Relaxed crystal structures

TlTi3S6 (C2/m), relaxed in r2SCAN:
{"group": "C2/m", "cell": {"a": 21.846, "b": 3.49, "c": 14.149, "beta": 119.37}, "sites": [["Tl", "4i", 0.5397, 0, 0.1627], ["Ti", "4i", 0.2328, 0, 0.5838], ["Ti", "4i", 0.7023, 0, 0.7596], ["Ti", "4i", 0.1573, 0, 0.9546], ["S", "4i", 0.6702, 0, 0.4524], ["S", "4i", 0.1396, 0, 0.636], ["S", "4i", 0.61, 0, 0.8213], ["S", "4i", 0.0784, 0, 1.007], ["S", "4i", 0.2046, 0, 0.2773], ["S", "4i", 0.7381, 0, 0.0904]]}

CuTi3S6 (R3m), relaxed in r2SCAN:
{"group": "R3m", "cell": {"a": 7.009, "c": 52.605}, "sites": [["Cu", "3a", 0, 0, 0.4021], ["Cu", "3a", 0, 0, 0.5131], ["Cu", "3a", 0, 0, 0.2052], ["Cu", "3a", 0, 0, 0.9561], ["Ti", "9b", 0.8226, 0.1774, 0.0236], ["Ti", "3a", 0, 0, 0.0767], ["Ti", "3a", 0, 0, 0.8007], ["Ti", "9b", 0.1637, 0.8363, 0.1372], ["Ti", "3a", 0, 0, 0.8631], ["Ti", "9b", 0.1715, 0.8285, 0.2499], ["S", "3a", 0, 0, -0.0003], ["S", "9b", 0.5008, 0.4992, 0.0012], ["S", "3a", 0, 0, 0.7185], ["S", "9b", 0.1602, 0.8398, 0.0535], ["S", "3a", 0, 0, 0.4452], ["S", "9b", 0.838, 0.162, 0.1094], ["S", "3a", 0, 0, 0.1634], ["S", "9b", 0.5077, 0.4923, 0.1644], ["S", "3a", 0, 0, 0.5553], ["S", "9b", 0.8287, 0.1713, 0.2214], ["S", "3a", 0, 0, 0.273], ["S", "9b", 0.4938, 0.5062, 0.2739]]}

NiTi3S6 (R3m), relaxed in PBEsol:
{"group": "R3m", "cell": {"a": 6.849, "c": 50.719}, "sites": [["Ni", "3a", 0, 0, 0.4019], ["Ni", "3a", 0, 0, 0.7624], ["Ni", "3a", 0, 0, 0.8477], ["Ni", "3a", 0, 0, 0.9555], ["Ti", "9b", 0.8262, 0.1738, 0.024], ["Ti", "3a", 0, 0, 0.0804], ["Ti", "9b", 0.1647, 0.8353, 0.1381], ["Ti", "3a", 0, 0, 0.5255], ["Ti", "3a", 0, 0, 0.2487], ["Ti", "9b", 0.5011, 0.4989, 0.2514], ["S", "3a", 0, 0, -0.0012], ["S", "9b", 0.4991, 0.5009, 0.0002], ["S", "3a", 0, 0, 0.7202], ["S", "9b", 0.1631, 0.8369, 0.0544], ["S", "3a", 0, 0, 0.444], ["S", "9b", 0.8349, 0.1651, 0.1105], ["S", "3a", 0, 0, 0.1651], ["S", "9b", 0.4987, 0.5013, 0.1657], ["S", "3a", 0, 0, 0.8896], ["S", "9b", 0.1683, 0.8317, 0.2218], ["S", "3a", 0, 0, 0.6114], ["S", "9b", 0.8416, 0.1584, 0.2781]]}
